Relaxed surfaces of LiBaN (P42/mmc)

Miller indices refer to the conventional cell with roughly a = 4.0 Å, c = 7.8 Å. A slab's termination, or an adsorbate's site, needn't be the most stable one. Unless it was free, the lattice is the bulk crystal's, which may come from another functional.

A (110) slab (10 Ba, 10 Li and 10 N atoms), relaxed in r2SCAN:
30
Lattice="5.673 0 0 0 7.6788 0 0 0 29.9825" pbc="T T F"
Ba 2.801 6.406 7.982
Li 2.546 2.599 8.87
N 3.21 0.772 9.378
N 2.008 4.533 9.403
Ba 5.386 1.789 10.527
Ba 5.579 5.593 10.649
Li 2.306 0.081 10.845
Li 2.974 3.942 10.875
N 4.344 3.715 12.176
N 0.967 7.521 12.176
Ba 2.644 1.882 13.523
Li 5.59 3.77 13.588
Ba 2.659 5.726 13.556
Li 5.388 7.613 13.58
N 1.233 3.814 14.993
N 4.07 7.653 14.989
Ba 5.496 1.886 16.427
Li 2.551 3.774 16.402
Li 2.754 7.61 16.395
Ba 5.48 5.721 16.459
N 3.803 3.682 17.807
N 1.507 7.554 17.807
Li 0.138 0.103 19.108
Li 5.143 3.921 19.138
Ba 2.742 1.754 19.334
Ba 2.55 5.629 19.455
N 4.845 0.694 20.58
N 0.374 4.611 20.604
Li 5.382 6.438 21.112
Ba 5.637 2.566 22.001
